Relaxed structures from a DFT study of Zr at the Σ7 (321)[-111] symmetric tilt grain boundary in bcc Mo

They can include metastable forms and reference structures, such as a clean host or a free molecule. Learned potentials proposed many of the starting structures, and made any amorphous part.

A periodic cell (Mo149Zr), relaxed in r2SCAN with the first 20 atoms held:
150
Lattice="7.2764 6.8065 0 -6.3669 6.8065 0 0 0 25.7458" pbc="T T T"
Mo -0.894 1.156 0.536
Mo -4.533 7.961 0.536
Mo -1.804 7.962 0.536
Mo 0.925 7.962 0.536
Mo 3.654 7.962 0.536
Mo -1.869 3.673 0.943
Mo 0.859 3.672 0.943
Mo 3.588 3.673 0.943
Mo -0.05 10.479 0.943
Mo 2.678 10.479 0.943
Mo 0.036 1.312 23.963
Mo -3.602 8.119 23.963
Mo -0.873 8.119 23.963
Mo 1.855 8.119 23.963
Mo 4.584 8.119 23.963
Mo -2.767 5.698 24.999
Mo -0.039 5.698 24.999
Mo 2.69 5.698 24.999
Mo 5.419 5.698 24.999
Mo 1.78 12.504 24.999
Mo -5.47 5.987 2.04
Mo -2.741 5.988 2.041
Mo -0.013 5.988 2.04
Mo 2.717 5.988 2.04
Mo 5.445 5.988 2.041
Mo -0.015 1.668 2.897
Mo -3.653 8.474 2.896
Mo -0.924 8.474 2.896
Mo 1.805 8.473 2.896
Mo 4.533 8.474 2.897
Mo -3.644 4.053 3.632
Mo -0.915 4.053 3.632
Mo 1.813 4.053 3.633
Mo -1.825 10.859 3.633
Mo 0.904 10.859 3.633
Mo -4.572 6.481 4.535
Mo -1.843 6.48 4.534
Mo 0.887 6.48 4.535
Mo 3.615 6.48 4.535
Mo 6.343 6.48 4.535
Mo -1.843 2.112 5.369
Mo 0.887 2.112 5.366
Mo -2.75 8.918 5.367
Mo -0.02 8.917 5.365
Mo 2.707 8.918 5.368
Mo -2.74 4.525 6.187
Mo -0.01 4.526 6.19
Mo 2.717 4.526 6.19
Mo -0.923 11.333 6.189
Mo 1.806 11.331 6.187
Mo -0.018 0.157 7.045
Mo -3.655 6.963 7.041
Mo -0.922 6.961 7.041
Mo 1.809 6.961 7.045
Mo 4.532 6.963 7.046
Mo -0.925 2.58 7.905
Mo 1.807 2.579 7.908
Mo -1.829 9.384 7.901
Mo 0.896 9.385 7.904
Mo 3.621 9.387 7.908
Mo -4.562 4.991 8.697
Mo -1.829 4.992 8.699
Mo 0.902 4.995 8.708
Mo 3.629 4.992 8.708
Mo -0.012 11.798 8.703
Mo -2.727 7.437 9.544
Mo 0.011 7.437 9.548
Mo -5.469 7.441 9.553
Mo 2.724 7.446 9.563
Mo 5.447 7.446 9.56
Mo -2.731 3.044 10.499
Mo -0.005 3.028 10.491
Mo 2.72 3.017 10.47
Mo -0.921 9.829 10.49
Mo 1.807 9.84 10.499
Mo -3.685 5.422 11.102
Mo -0.939 5.435 11.115
Mo 1.803 5.408 11.139
Mo 4.516 5.427 11.125
Mo 0.865 12.232 11.115
Mo -1.782 7.825 12.049
Mo -0.885 1.111 12.094
Mo -4.534 7.879 12.064
Mo 0.929 7.918 12.098
Mo 3.669 7.933 12.096
Mo -2.769 5.707 13.428
Mo -0.027 5.733 13.436
Mo 5.433 5.795 13.445
Mo 1.788 12.56 13.433
Mo 2.68 5.878 13.456
Zr -2.722 10.075 13.559
Mo 0.827 3.224 13.741
Mo -1.777 3.192 13.789
Mo 0.139 10.003 13.755
Mo 2.745 10.001 13.757
Mo -1.804 7.648 14.931
Mo -4.536 7.705 14.91
Mo 0.905 7.696 14.938
Mo 3.657 7.717 14.95
Mo 6.384 7.695 14.934
Mo -3.636 5.168 15.777
Mo -0.907 5.181 15.779
Mo 1.832 5.175 15.781
Mo 4.563 5.183 15.785
Mo 0.919 11.977 15.777
Mo 0 2.788 16.514
Mo 2.721 2.787 16.514
Mo -0.922 9.595 16.509
Mo 1.815 9.597 16.523
Mo 4.548 9.6 16.518
Mo -5.44 7.149 17.413
Mo 5.476 7.144 17.419
Mo -2.711 7.151 17.413
Mo 0.019 7.153 17.425
Mo 2.742 7.154 17.425
Mo -1.806 4.706 18.252
Mo 0.921 4.708 18.251
Mo 3.653 4.704 18.253
Mo 0.018 11.507 18.254
Mo 2.744 11.51 18.254
Mo -0.902 2.281 19.071
Mo 1.83 2.278 19.062
Mo -1.812 9.086 19.067
Mo 0.915 9.086 19.071
Mo 3.646 9.085 19.072
Mo -3.628 6.64 19.924
Mo -0.901 6.637 19.929
Mo 1.83 6.636 19.93
Mo 4.559 6.637 19.928
Mo 0.921 13.445 19.926
Mo -2.716 4.201 20.796
Mo 0.014 4.199 20.793
Mo 2.741 4.2 20.792
Mo -0.897 11.008 20.794
Mo 1.832 11.008 20.795
Mo 0.913 1.788 21.578
Mo -2.726 8.595 21.576
Mo 0.004 8.595 21.577
Mo 2.733 8.595 21.578
Mo 5.462 8.595 21.577
Mo -4.547 6.117 22.436
Mo -1.819 6.116 22.435
Mo 0.91 6.115 22.437
Mo 3.638 6.116 22.437
Mo 6.367 6.116 22.437
Mo -0.919 3.734 23.406
Mo 1.81 3.733 23.406
Mo -1.828 10.539 23.407
Mo 0.901 10.54 23.407
Mo 3.629 10.54 23.407

A periodic cell (Mo149Zr), relaxed in r2SCAN with the first 20 atoms held:
150
Lattice="7.2764 6.8065 0 -6.3669 6.8065 0 0 0 25.7458" pbc="T T T"
Mo -0.894 1.156 0.536
Mo -4.533 7.961 0.536
Mo -1.804 7.962 0.536
Mo 0.925 7.962 0.536
Mo 3.654 7.962 0.536
Mo -1.869 3.673 0.943
Mo 0.859 3.672 0.943
Mo 3.588 3.673 0.943
Mo -0.05 10.479 0.943
Mo 2.678 10.479 0.943
Mo 0.036 1.312 23.963
Mo -3.602 8.119 23.963
Mo -0.873 8.119 23.963
Mo 1.855 8.119 23.963
Mo 4.584 8.119 23.963
Mo -2.767 5.698 24.999
Mo -0.039 5.698 24.999
Mo 2.69 5.698 24.999
Mo 5.419 5.698 24.999
Mo 1.78 12.504 24.999
Mo -5.477 6.015 2.042
Mo -2.749 6.013 2.043
Mo -0.019 6.013 2.041
Mo 2.71 6.014 2.042
Mo 5.439 6.014 2.041
Mo -0.024 1.713 2.89
Mo -3.665 8.52 2.894
Mo -0.935 8.518 2.891
Mo 1.794 8.519 2.891
Mo 4.524 8.52 2.891
Mo -3.653 4.102 3.631
Mo -0.924 4.1 3.634
Mo 1.804 4.102 3.635
Mo -1.833 10.908 3.632
Mo 0.896 10.907 3.631
Mo -4.584 6.547 4.534
Mo -1.855 6.545 4.53
Mo 0.875 6.544 4.53
Mo 3.604 6.544 4.531
Mo 6.333 6.546 4.533
Mo -1.849 2.188 5.367
Mo 0.88 2.188 5.377
Mo -2.762 8.993 5.367
Mo -0.036 8.993 5.367
Mo 2.697 8.991 5.365
Mo -2.755 4.611 6.184
Mo -0.027 4.615 6.187
Mo 2.704 4.611 6.183
Mo -0.932 11.414 6.181
Mo 1.796 11.415 6.181
Mo -0.03 0.248 7.044
Mo -3.669 7.057 7.043
Mo -0.941 7.06 7.035
Mo 1.788 7.062 7.035
Mo 4.52 7.053 7.04
Mo -0.941 2.68 7.911
Mo 1.777 2.683 7.907
Mo -1.863 9.492 7.921
Mo 0.877 9.49 7.901
Mo 3.61 9.492 7.909
Mo -4.572 5.089 8.684
Mo -1.846 5.102 8.681
Mo 0.884 5.095 8.68
Mo 3.62 5.109 8.673
Mo -0.016 11.899 8.68
Mo -0.031 7.59 9.538
Mo 2.714 7.597 9.538
Mo 5.446 7.574 9.548
Mo -2.743 7.543 9.554
Mo -5.471 7.577 9.568
Mo -2.721 3.133 10.539
Mo 1.805 9.94 10.537
Mo -0.074 3.146 10.576
Mo -0.852 9.932 10.554
Zr 2.715 3.176 10.738
Mo 4.509 5.6 11.047
Mo -3.695 5.537 11.069
Mo -0.975 5.575 11.066
Mo 1.732 5.69 11.058
Mo 0.854 12.357 11.065
Mo -0.903 1.12 12.139
Mo 0.952 7.937 12.147
Mo 3.678 7.949 12.139
Mo -4.569 7.834 12.202
Mo -1.764 7.906 12.158
Mo -2.731 5.572 13.394
Mo 0.003 5.554 13.375
Mo 2.729 5.55 13.365
Mo 5.438 5.586 13.384
Mo 1.803 12.414 13.39
Mo -1.775 3.09 13.863
Mo 0.951 3.07 13.869
Mo -2.678 9.873 13.897
Mo 0.042 9.903 13.882
Mo 2.769 9.9 13.856
Mo -1.795 7.537 14.929
Mo 0.929 7.547 14.911
Mo 3.65 7.553 14.908
Mo 6.383 7.552 14.919
Mo -4.518 7.544 14.955
Mo -3.621 5.068 15.771
Mo -0.885 5.07 15.768
Mo 1.842 5.07 15.762
Mo 4.566 5.075 15.767
Mo 0.926 11.878 15.771
Mo 0.01 2.681 16.523
Mo 2.743 2.681 16.534
Mo -0.892 9.486 16.527
Mo 1.831 9.487 16.521
Mo 4.557 9.487 16.518
Mo -5.431 7.057 17.421
Mo -2.694 7.054 17.423
Mo 0.033 7.054 17.414
Mo 2.757 7.058 17.41
Mo 5.482 7.058 17.412
Mo -1.793 4.62 18.252
Mo 0.935 4.62 18.252
Mo 3.665 4.621 18.251
Mo 0.025 11.427 18.251
Mo 2.754 11.426 18.253
Mo -0.895 2.205 19.069
Mo 1.836 2.206 19.071
Mo -1.802 9.011 19.072
Mo 0.926 9.011 19.07
Mo 3.654 9.011 19.069
Mo -3.62 6.573 19.929
Mo -0.889 6.573 19.928
Mo 1.837 6.574 19.925
Mo 4.565 6.574 19.926
Mo 0.925 13.381 19.927
Mo -2.71 4.151 20.798
Mo 0.019 4.151 20.797
Mo 2.748 4.151 20.797
Mo -0.891 10.958 20.798
Mo 1.837 10.958 20.797
Mo 0.919 1.744 21.576
Mo -2.718 8.55 21.575
Mo 0.011 8.55 21.575
Mo 2.739 8.55 21.575
Mo 5.466 8.551 21.575
Mo -4.545 6.088 22.441
Mo -1.816 6.088 22.441
Mo 0.913 6.088 22.441
Mo 3.641 6.088 22.44
Mo 6.369 6.088 22.439
Mo -0.914 3.718 23.412
Mo 1.815 3.718 23.411
Mo -1.823 10.525 23.412
Mo 0.905 10.525 23.412
Mo 3.634 10.525 23.412

A periodic cell (Mo149Zr), relaxed in r2SCAN with the first 20 atoms held:
150
Lattice="7.2764 6.8065 0 -6.3669 6.8065 0 0 0 25.7458" pbc="T T T"
Mo -0.894 1.156 0.536
Mo -4.533 7.961 0.536
Mo -1.804 7.962 0.536
Mo 0.925 7.962 0.536
Mo 3.654 7.962 0.536
Mo -1.869 3.673 0.943
Mo 0.859 3.672 0.943
Mo 3.588 3.673 0.943
Mo -0.05 10.479 0.943
Mo 2.678 10.479 0.943
Mo 0.036 1.312 23.963
Mo -3.602 8.119 23.963
Mo -0.873 8.119 23.963
Mo 1.855 8.119 23.963
Mo 4.584 8.119 23.963
Mo -2.767 5.698 24.999
Mo -0.039 5.698 24.999
Mo 2.69 5.698 24.999
Mo 5.419 5.698 24.999
Mo 1.78 12.504 24.999
Mo -5.469 6.002 2.038
Mo -2.738 6 2.036
Mo -0.011 6.001 2.038
Mo 2.718 6.001 2.037
Mo 5.447 6.002 2.038
Mo -0.014 1.691 2.89
Mo -3.653 8.497 2.892
Mo -0.925 8.497 2.89
Mo 1.805 8.497 2.89
Mo 4.534 8.498 2.891
Mo -3.642 4.079 3.629
Mo -0.912 4.076 3.63
Mo 1.815 4.078 3.628
Mo -1.822 10.884 3.628
Mo 0.906 10.884 3.627
Mo -4.568 6.514 4.525
Mo -1.841 6.514 4.53
Mo 0.89 6.513 4.526
Mo 3.619 6.514 4.527
Mo 6.347 6.514 4.527
Mo 0.893 2.147 5.369
Mo -1.837 2.152 5.362
Mo -2.748 8.956 5.364
Mo -0.016 8.957 5.359
Mo 2.715 8.956 5.358
Mo -2.735 4.572 6.182
Mo -0.008 4.571 6.181
Mo 2.723 4.569 6.177
Mo -0.915 11.374 6.178
Mo 1.814 11.378 6.182
Mo -0.009 0.21 7.036
Mo -3.643 7.012 7.044
Mo -0.913 7.01 7.03
Mo 1.814 7.012 7.032
Mo 4.543 7.011 7.035
Mo -0.923 2.639 7.908
Mo 1.8 2.644 7.901
Mo -1.831 9.439 7.891
Mo 0.913 9.435 7.884
Mo 3.632 9.44 7.903
Mo -4.552 5.041 8.687
Mo -1.82 5.048 8.687
Mo 0.914 5.05 8.682
Mo 3.634 5.052 8.682
Mo -0.004 11.844 8.687
Mo -5.462 7.51 9.544
Mo -2.739 7.51 9.52
Mo 0.014 7.517 9.541
Mo 2.744 7.513 9.541
Mo 5.459 7.513 9.555
Mo -0.851 9.934 10.416
Mo -2.717 3.088 10.524
Mo 0.007 3.097 10.501
Mo 2.731 3.079 10.502
Mo 1.856 9.908 10.5
Mo -3.671 5.518 11.085
Mo -0.931 5.48 11.082
Mo 1.789 5.497 11.086
Mo 4.511 5.497 11.088
Mo 0.873 12.306 11.084
Mo -0.848 1.122 12.111
Mo -4.581 7.926 12.12
Mo 3.685 7.928 12.115
Mo 1.078 7.955 12.118
Zr -1.724 7.984 12.184
Mo -2.759 5.595 13.42
Mo -0.034 5.636 13.411
Mo 2.696 5.659 13.418
Mo 5.435 5.679 13.41
Mo 1.805 12.469 13.407
Mo -1.803 3.121 13.832
Mo 0.917 3.151 13.851
Mo 0.019 9.985 13.889
Mo 2.737 9.955 13.859
Mo -2.739 10.035 13.964
Mo -4.546 7.612 14.918
Mo 0.863 7.621 14.909
Mo 3.616 7.619 14.924
Mo 6.359 7.613 14.918
Mo -1.843 7.599 15.002
Mo -3.647 5.108 15.787
Mo -0.911 5.113 15.784
Mo 1.805 5.137 15.79
Mo 4.543 5.138 15.792
Mo 0.906 11.926 15.776
Mo -0.017 2.73 16.518
Mo 2.704 2.746 16.534
Mo -0.919 9.547 16.55
Mo 1.802 9.535 16.527
Mo 4.532 9.534 16.523
Mo -5.451 7.104 17.419
Mo -2.722 7.1 17.423
Mo 0.012 7.103 17.433
Mo 2.727 7.107 17.42
Mo 5.463 7.104 17.418
Mo -1.813 4.657 18.262
Mo 0.912 4.66 18.264
Mo 3.639 4.666 18.264
Mo 0.007 11.47 18.26
Mo 2.735 11.468 18.259
Mo -0.913 2.24 19.074
Mo 1.815 2.239 19.076
Mo -1.823 9.05 19.08
Mo 0.909 9.05 19.081
Mo 3.636 9.047 19.076
Mo -3.637 6.604 19.938
Mo -0.908 6.605 19.933
Mo 1.822 6.605 19.937
Mo 4.55 6.606 19.931
Mo 0.912 13.411 19.932
Mo -2.722 4.175 20.801
Mo 0.006 4.175 20.802
Mo 2.734 4.176 20.803
Mo -0.904 10.983 20.802
Mo 1.825 10.982 20.802
Mo 0.909 1.766 21.579
Mo -2.729 8.572 21.581
Mo 0 8.573 21.581
Mo 2.729 8.572 21.58
Mo 5.457 8.572 21.578
Mo -4.551 6.102 22.44
Mo -1.823 6.1 22.444
Mo 0.905 6.101 22.442
Mo 3.635 6.102 22.443
Mo 6.363 6.102 22.441
Mo -0.92 3.725 23.412
Mo 1.809 3.726 23.411
Mo -1.828 10.532 23.413
Mo 0.901 10.533 23.411
Mo 3.628 10.531 23.411

A periodic cell (Mo149Zr), relaxed in r2SCAN with the first 20 atoms held:
150
Lattice="7.2764 6.8065 0 -6.3669 6.8065 0 0 0 25.7458" pbc="T T T"
Mo -0.894 1.156 0.536
Mo -4.533 7.961 0.536
Mo -1.804 7.962 0.536
Mo 0.925 7.962 0.536
Mo 3.654 7.962 0.536
Mo -1.869 3.673 0.943
Mo 0.859 3.672 0.943
Mo 3.588 3.673 0.943
Mo -0.05 10.479 0.943
Mo 2.678 10.479 0.943
Mo 0.036 1.312 23.963
Mo -3.602 8.119 23.963
Mo -0.873 8.119 23.963
Mo 1.855 8.119 23.963
Mo 4.584 8.119 23.963
Mo -2.767 5.698 24.999
Mo -0.039 5.698 24.999
Mo 2.69 5.698 24.999
Mo 5.419 5.698 24.999
Mo 1.78 12.504 24.999
Mo -5.472 5.998 2.041
Mo -2.743 5.997 2.041
Mo -0.014 5.997 2.04
Mo 2.714 5.997 2.041
Mo 5.443 5.997 2.041
Mo -0.018 1.684 2.895
Mo -3.656 8.491 2.894
Mo -0.927 8.491 2.894
Mo 1.801 8.491 2.894
Mo 4.529 8.491 2.895
Mo -3.646 4.07 3.632
Mo -0.917 4.07 3.632
Mo 1.812 4.07 3.631
Mo -1.827 10.877 3.632
Mo 0.902 10.877 3.632
Mo -4.574 6.504 4.533
Mo -1.845 6.504 4.532
Mo 0.883 6.504 4.533
Mo 3.611 6.505 4.533
Mo 6.34 6.505 4.534
Mo -1.844 2.139 5.368
Mo 0.884 2.138 5.366
Mo -2.753 8.945 5.366
Mo -0.024 8.945 5.367
Mo 2.704 8.945 5.368
Mo -2.744 4.556 6.185
Mo -0.015 4.556 6.184
Mo 2.714 4.556 6.184
Mo -0.925 11.363 6.184
Mo 1.803 11.363 6.185
Mo -0.019 0.191 7.041
Mo -3.657 6.998 7.039
Mo -0.926 6.998 7.04
Mo 1.802 6.998 7.042
Mo 4.529 6.998 7.043
Mo -0.93 2.618 7.909
Mo 1.8 2.618 7.907
Mo -1.837 9.423 7.906
Mo 0.89 9.424 7.909
Mo 3.617 9.424 7.91
Mo -4.562 5.028 8.691
Mo -1.833 5.028 8.689
Mo 0.898 5.03 8.691
Mo 3.625 5.029 8.693
Mo -0.014 11.834 8.693
Mo -5.466 7.491 9.549
Mo -2.733 7.49 9.545
Mo -0.003 7.492 9.55
Mo 2.723 7.494 9.556
Mo 5.449 7.494 9.554
Mo -2.733 3.068 10.516
Mo -0.006 3.068 10.513
Mo 2.723 3.07 10.501
Mo -0.915 9.872 10.514
Mo 1.813 9.877 10.519
Mo -3.683 5.473 11.083
Mo -0.949 5.476 11.081
Mo 1.78 5.472 11.09
Mo 4.507 5.474 11.09
Mo 0.863 12.283 11.084
Mo -0.879 1.108 12.106
Mo -4.515 7.912 12.077
Mo -1.793 7.9 12.089
Mo 0.937 7.913 12.11
Mo 3.664 7.911 12.108
Mo -2.749 5.669 13.397
Mo -0.026 5.675 13.397
Mo 2.71 5.682 13.407
Mo 5.432 5.68 13.413
Mo 1.793 12.486 13.41
Mo -2.672 9.964 13.686
Mo -1.771 3.155 13.774
Mo 0.943 3.163 13.755
Mo 0.049 9.962 13.771
Mo 2.774 9.956 13.802
Mo -4.572 7.601 14.857
Mo -1.788 7.623 14.897
Mo 0.941 7.622 14.911
Mo 6.371 7.639 14.907
Mo 3.66 7.652 14.911
Mo -3.627 5.124 15.758
Mo -0.903 5.134 15.755
Mo 1.807 5.199 15.759
Mo 4.571 5.151 15.77
Mo 0.921 11.938 15.765
Zr 2.729 2.744 16.468
Mo -0.055 2.757 16.501
Mo -0.858 9.549 16.497
Mo 1.813 9.554 16.506
Mo 4.558 9.559 16.511
Mo -5.445 7.106 17.407
Mo -2.699 7.081 17.415
Mo 0.018 7.122 17.417
Mo 2.752 7.131 17.416
Mo 5.481 7.118 17.412
Mo -1.808 4.684 18.249
Mo 0.919 4.684 18.247
Mo 0.02 11.478 18.25
Mo 2.742 11.473 18.244
Mo 3.669 4.701 18.27
Mo -0.906 2.25 19.071
Mo 1.81 2.247 19.1
Mo -1.809 9.058 19.073
Mo 0.918 9.059 19.073
Mo 3.646 9.062 19.063
Mo -3.629 6.611 19.928
Mo -0.899 6.617 19.932
Mo 1.828 6.621 19.931
Mo 4.558 6.609 19.923
Mo 0.917 13.414 19.924
Mo -2.718 4.185 20.792
Mo 0.007 4.192 20.797
Mo 2.74 4.186 20.799
Mo -0.893 10.989 20.8
Mo 1.833 10.989 20.794
Mo 0.917 1.772 21.569
Mo -2.721 8.58 21.581
Mo 0.006 8.579 21.579
Mo 2.736 8.577 21.575
Mo 5.463 8.582 21.575
Mo -4.548 6.107 22.436
Mo -1.821 6.108 22.439
Mo 0.909 6.106 22.439
Mo 3.639 6.106 22.438
Mo 6.367 6.107 22.435
Mo -0.917 3.726 23.403
Mo 1.812 3.728 23.406
Mo -1.826 10.535 23.409
Mo 0.903 10.534 23.41
Mo 3.63 10.535 23.41

A periodic cell (Mo149Zr), relaxed in r2SCAN with the first 20 atoms held:
150
Lattice="7.2764 6.8065 0 -6.3669 6.8065 0 0 0 25.7458" pbc="T T T"
Mo -0.894 1.156 0.536
Mo -4.533 7.961 0.536
Mo -1.804 7.962 0.536
Mo 0.925 7.962 0.536
Mo 3.654 7.962 0.536
Mo -1.869 3.673 0.943
Mo 0.859 3.672 0.943
Mo 3.588 3.673 0.943
Mo -0.05 10.479 0.943
Mo 2.678 10.479 0.943
Mo 0.036 1.312 23.963
Mo -3.602 8.119 23.963
Mo -0.873 8.119 23.963
Mo 1.855 8.119 23.963
Mo 4.584 8.119 23.963
Mo -2.767 5.698 24.999
Mo -0.039 5.698 24.999
Mo 2.69 5.698 24.999
Mo 5.419 5.698 24.999
Mo 1.78 12.504 24.999
Mo -5.473 6.001 2.04
Mo -2.746 6.001 2.042
Mo -0.016 6 2.039
Mo 2.712 6.001 2.041
Mo 5.441 6 2.041
Mo -0.021 1.69 2.895
Mo -3.658 8.497 2.894
Mo -0.929 8.497 2.893
Mo 1.799 8.496 2.893
Mo 4.528 8.496 2.894
Mo -3.649 4.076 3.632
Mo -0.92 4.076 3.631
Mo 1.809 4.077 3.631
Mo -1.829 10.883 3.631
Mo 0.9 10.883 3.631
Mo -4.578 6.512 4.534
Mo -1.848 6.512 4.53
Mo 0.88 6.512 4.531
Mo 3.609 6.513 4.532
Mo 6.337 6.513 4.533
Mo -1.848 2.148 5.369
Mo 0.879 2.148 5.367
Mo -2.757 8.955 5.364
Mo -0.028 8.955 5.366
Mo 2.701 8.955 5.367
Mo -2.748 4.565 6.183
Mo -0.019 4.566 6.183
Mo 2.71 4.567 6.184
Mo -0.929 11.375 6.183
Mo 1.798 11.373 6.182
Mo -0.025 0.205 7.043
Mo -3.663 7.011 7.036
Mo -0.933 7.009 7.038
Mo 1.8 7.01 7.037
Mo 4.526 7.011 7.044
Mo -0.936 2.632 7.913
Mo 1.794 2.632 7.908
Mo -1.842 9.438 7.905
Mo 0.887 9.437 7.906
Mo 3.613 9.436 7.913
Mo -4.568 5.041 8.683
Mo -1.838 5.038 8.686
Mo 0.893 5.043 8.687
Mo 3.622 5.046 8.688
Mo -0.017 11.849 8.69
Mo -2.743 7.51 9.545
Mo 0 7.506 9.536
Mo -5.474 7.515 9.553
Mo 2.715 7.509 9.56
Mo 5.442 7.513 9.561
Mo -2.739 3.081 10.535
Mo -0.003 3.077 10.532
Mo 2.714 3.093 10.507
Mo -0.918 9.894 10.496
Mo 1.804 9.882 10.527
Mo -3.707 5.49 11.059
Mo -0.954 5.495 11.067
Mo 1.776 5.495 11.076
Mo 4.506 5.491 11.086
Mo 0.858 12.3 11.083
Mo -1.805 7.904 12.005
Mo -0.873 1.115 12.121
Mo -4.494 7.923 12.128
Mo 0.901 7.911 12.131
Mo 3.651 7.917 12.121
Mo -2.779 5.564 13.348
Mo -0.009 5.616 13.391
Mo 2.718 5.657 13.399
Mo 5.445 5.702 13.415
Mo 1.789 12.472 13.402
Mo -1.776 3.113 13.829
Mo 0.941 3.14 13.818
Mo 2.772 9.934 13.793
Mo 0.081 9.98 13.767
Mo -2.734 10.063 13.771
Zr -1.777 7.664 14.831
Mo -4.588 7.62 14.92
Mo 1.002 7.618 14.928
Mo 3.648 7.619 14.931
Mo 6.394 7.625 14.939
Mo -3.625 5.124 15.757
Mo -0.887 5.104 15.77
Mo 1.833 5.127 15.778
Mo 4.563 5.132 15.773
Mo 0.926 11.927 15.767
Mo 2.724 2.741 16.51
Mo -0.004 2.751 16.525
Mo 1.829 9.55 16.519
Mo 4.546 9.542 16.519
Mo -0.883 9.576 16.551
Mo -5.438 7.1 17.422
Mo -2.723 7.099 17.442
Mo 0.023 7.111 17.415
Mo 2.758 7.104 17.431
Mo 5.481 7.105 17.42
Mo 0.016 11.461 18.248
Mo -1.799 4.665 18.252
Mo 0.931 4.666 18.257
Mo 3.653 4.668 18.255
Mo 2.745 11.466 18.251
Mo -0.901 2.248 19.07
Mo 1.822 2.25 19.072
Mo 0.925 9.048 19.077
Mo -1.811 9.05 19.074
Mo 3.649 9.052 19.071
Mo -3.619 6.607 19.919
Mo -0.892 6.606 19.933
Mo 1.832 6.608 19.931
Mo 4.564 6.604 19.931
Mo 0.925 13.415 19.929
Mo -2.714 4.179 20.794
Mo 0.014 4.177 20.798
Mo 2.744 4.175 20.798
Mo -0.894 10.983 20.796
Mo 1.835 10.986 20.792
Mo 0.918 1.763 21.573
Mo -2.723 8.573 21.574
Mo 0.007 8.574 21.577
Mo 2.737 8.573 21.578
Mo 5.464 8.574 21.579
Mo -4.546 6.102 22.442
Mo -1.818 6.103 22.436
Mo 0.912 6.101 22.441
Mo 3.64 6.102 22.44
Mo 6.369 6.101 22.44
Mo -0.916 3.726 23.407
Mo 1.813 3.726 23.41
Mo -1.825 10.532 23.411
Mo 0.902 10.531 23.41
Mo 3.631 10.533 23.408
